Relaxed crystal structures

Ge3(PO4)Cl3 (R3), relaxed in r2SCAN+rVV10:
{"group": "R3", "cell": {"a": 13.233, "c": 4.529}, "sites": [["Ge", "9b", 0.089, 0.8879, 0], ["P", "3a", 0, 0, 0.5241], ["O", "3a", 0, 0, 0.1824], ["O", "9b", 0.066, 0.9385, 0.6284], ["Cl", "9b", 0.1655, 0.772, 0.6537]]}

Cs5GeP3 (P-62m), relaxed in r2SCAN+rVV10:
{"group": "P-62m", "cell": {"a": 9.067, "c": 5.339}, "sites": [["Ge", "1a", 0, 0, 0], ["P", "3f", 0.2494, 0, 0], ["Cs", "3g", 0.7065, 0, 0.5], ["Cs", "2c", "1/3", "2/3", 0]]}

GePBr7 (R3), relaxed in r2SCAN+rVV10:
{"group": "R3", "cell": {"a": 10.208, "c": 10.3}, "sites": [["P", "3a", 0, 0, 0], ["Ge", "3a", 0, 0, 0.369], ["Br", "3a", 0, 0, 0.7919], ["Br", "9b", 0.1698, 0.2224, 0.0693], ["Br", "9b", 0.1266, 0.2399, 0.4908]]}

CuGe2O3(PO4) (R3), relaxed in r2SCAN+rVV10:
{"group": "R3", "cell": {"a": 5.029, "c": 19.138}, "sites": [["Ge", "3a", 0, 0, 0], ["Ge", "3a", 0, 0, 0.5824], ["P", "3a", 0, 0, 0.4106], ["Cu", "3a", 0, 0, 0.2556], ["O", "3a", 0, 0, 0.4908], ["O", "9b", 0.2675, 0.3449, 0.0549], ["O", "9b", 0.7251, 0.6892, 0.9398]]}

Cs2GeP2 (Ibam), relaxed in r2SCAN+rVV10:
{"group": "Ibam", "cell": {"a": 7.422, "b": 14.216, "c": 6.366}, "sites": [["Ge", "4a", 0, 0, 0.25], ["P", "8j", 0.1585, 0.0904, 0], ["Cs", "8j", 0.164, 0.352, 0]]}

Mg2GePCl5 (P3m1), relaxed in r2SCAN+rVV10:
{"group": "P3m1", "cell": {"a": 3.632, "c": 17.983}, "sites": [["P", "1a", 0, 0, 0], ["Ge", "1b", "1/3", "2/3", 0.0564], ["Cl", "1b", "1/3", "2/3", 0.1755], ["Cl", "1c", "2/3", "1/3", 0.3423], ["Mg", "1a", 0, 0, 0.4178], ["Cl", "1b", "1/3", "2/3", 0.4941], ["Cl", "1c", "2/3", "1/3", 0.6659], ["Mg", "1a", 0, 0, 0.7413], ["Cl", "1b", "1/3", "2/3", 0.8176]]}

Mg2GePBr5 (P3m1), relaxed in r2SCAN+rVV10:
{"group": "P3m1", "cell": {"a": 3.762, "c": 19.152}, "sites": [["P", "1a", 0, 0, 0], ["Ge", "1b", "1/3", "2/3", 0.0512], ["Br", "1b", "1/3", "2/3", 0.1713], ["Br", "1c", "2/3", "1/3", 0.3364], ["Mg", "1a", 0, 0, 0.4158], ["Br", "1b", "1/3", "2/3", 0.4955], ["Br", "1c", "2/3", "1/3", 0.6665], ["Mg", "1a", 0, 0, 0.7458], ["Br", "1b", "1/3", "2/3", 0.8254]]}

GeP4Br4 (F-43m), relaxed in r2SCAN+rVV10:
{"group": "F-43m", "cell": {"a": 10.759}, "sites": [["Ge", "4a", 0, 0, 0], ["Br", "16e", 0.1224, 0.1224, 0.1224], ["P", "16e", 0.5719, 0.5719, 0.5719]]}

GePBr7 (R3m), relaxed in r2SCAN+rVV10:
{"group": "R3m", "cell": {"a": 7.596, "c": 20.033}, "sites": [["Ge", "3a", 0, 0, 0], ["Br", "3a", 0, 0, 0.1134], ["Br", "9b", 0.1637, 0.3274, 0.9621], ["P", "3a", 0, 0, 0.5157], ["Br", "9b", 0.1519, 0.3038, 0.4657]]}

MgGePCl3 (Pm), relaxed in r2SCAN+rVV10:
{"group": "Pm", "cell": {"a": 6.178, "b": 3.618, "c": 13.188, "beta": 90.54}, "sites": [["Ge", "1a", 0, 0, 0.0444], ["P", "1a", 0.3687, 0, 0.0942], ["Ge", "1b", 0.4991, 0.5, 0.9995], ["P", "1b", 0.8657, 0.5, 0.9497], ["Cl", "1a", 0.858, 0, 0.1951], ["Cl", "1b", 0.3504, 0.5, 0.849], ["Mg", "1a", 0.8815, 0, 0.5216], ["Mg", "1b", 0.382, 0.5, 0.523], ["Cl", "1a", 0.2146, 0, 0.4178], ["Cl", "1b", 0.7122, 0.5, 0.4175], ["Cl", "1a", 0.5514, 0, 0.6271], ["Cl", "1b", 0.0487, 0.5, 0.6268]]}

GaGeO2(PO4) (P1), relaxed in r2SCAN+rVV10:
{"group": "P1", "cell": {"a": 5.123, "b": 4.709, "c": 5.537, "alpha": 89.25, "beta": 89.81, "gamma": 120}, "sites": [["P", "1a", 0.451, 0, 0], ["Ga", "1a", 0.0011, 0.454, 0.6674], ["Ge", "1a", 0.5418, 0.538, 0.3428], ["O", "1a", 0.4339, 0.3087, 0.0685], ["O", "1a", 0.6772, 0.0766, 0.7953], ["O", "1a", 0.8958, 0.6341, 0.4253], ["O", "1a", 0.1408, 0.7286, 0.9297], ["O", "1a", 0.2725, 0.3467, 0.562], ["O", "1a", 0.5608, 0.9075, 0.2348]]}

GeP4Br4 (F-43m), relaxed in r2SCAN:
{"group": "F-43m", "cell": {"a": 11.217}, "sites": [["Ge", "4a", 0, 0, 0], ["Br", "16e", 0.1175, 0.1175, 0.1175], ["P", "16e", 0.569, 0.569, 0.569]]}
